Relaxed structures: GaAs0.4375P0.4375Sb0.125/In0.4375Al0.5625P on GaAs(001)

Each layer is strained to the substrate's lattice, and an alloy is one quasirandom cell.

A superlattice of the two layers (Al14As9Ga24In10P36Sb3), relaxed in r2SCAN:
96
Lattice="7.9917 0 0 0 7.9917 0 0 0 33.6218" pbc="T T T"
Ga 7.836 4.011 0.643
Ga 4.143 4.026 0.687
Ga 7.928 7.978 0.743
Ga 4.061 7.961 0.775
Sb 1.985 4.004 2.095
P 6.001 4.022 2.134
As 1.993 7.976 2.135
P 6.002 7.966 2.148
Ga 5.974 1.996 3.443
Ga 5.999 5.996 3.511
Ga 2.034 1.926 3.594
Ga 1.991 6.058 3.642
P 4.039 1.992 4.849
As 7.964 1.992 4.917
P 4.026 6 4.892
P 7.962 6 4.913
Ga 4.024 0.02 6.184
Ga 4.047 3.976 6.202
Ga 7.944 4.05 6.29
Ga 7.975 7.938 6.273
As 2.034 0.002 7.635
As 5.966 0.003 7.633
As 2.032 3.994 7.631
P 5.963 3.995 7.623
Ga 5.99 2.033 8.999
Ga 5.878 5.958 8.969
Ga 2 2.003 9.078
Ga 2.148 5.99 9.051
P 4.051 6 10.447
As 4.031 1.995 10.452
As 7.952 1.987 10.482
Sb 7.971 5.99 10.487
Ga 4.111 4.047 11.797
Ga 4.056 7.946 11.851
Ga 7.931 0.082 12.024
Ga 7.839 3.895 11.982
As 2.055 0.004 13.316
P 5.933 0.01 13.317
Sb 2.042 3.989 13.342
P 5.913 3.986 13.329
Ga 5.873 1.988 14.672
Ga 5.95 6.005 14.66
Ga 2.131 1.899 14.832
Ga 2.035 6.089 14.837
As 7.961 1.974 15.981
P 7.94 6.025 15.973
P 4.046 1.968 16.231
P 4.05 6.023 16.155
Al 4.023 4.023 17.498
In 7.957 4.045 17.529
In 7.927 7.949 17.588
Al 4.044 7.963 17.572
P 2.111 4.098 18.884
P 2.094 7.893 18.931
P 5.869 4.002 18.99
P 5.879 7.987 19.079
In 2.047 2.018 20.345
Al 5.94 2.027 20.347
Al 2.049 5.975 20.319
Al 5.939 5.967 20.347
P 0.001 5.891 21.581
P 7.88 2.1 21.698
P 3.99 5.989 21.726
P 4.108 2.002 21.838
Al 4.019 4.027 23.092
Al 7.955 4.032 23.072
Al 4.024 7.96 23.09
In 7.949 7.957 23.081
P 1.999 3.998 24.337
P 2.102 0.003 24.433
P 5.977 4.11 24.456
P 5.873 7.885 24.553
In 2.06 2.029 25.932
In 5.934 2.025 25.94
In 2.056 5.969 25.931
Al 5.941 5.973 25.939
P 7.889 5.984 27.252
P 0.007 2.007 27.37
P 4.106 5.968 27.469
P 3.992 2.017 27.589
Al 4.016 7.955 28.832
In 7.969 7.954 28.82
Al 4.024 4.028 28.88
In 7.956 4.034 28.851
P 2.087 4.113 30.246
P 2.094 7.873 30.223
P 5.896 3.996 30.346
P 5.893 7.989 30.281
In 2.033 1.993 31.648
Al 5.957 1.967 31.621
Al 5.967 6.022 31.618
Al 2.024 5.999 31.668
P 7.958 6.019 32.941
P 7.869 1.972 33.014
P 4.03 6.017 32.996
P 4.121 1.975 33.092
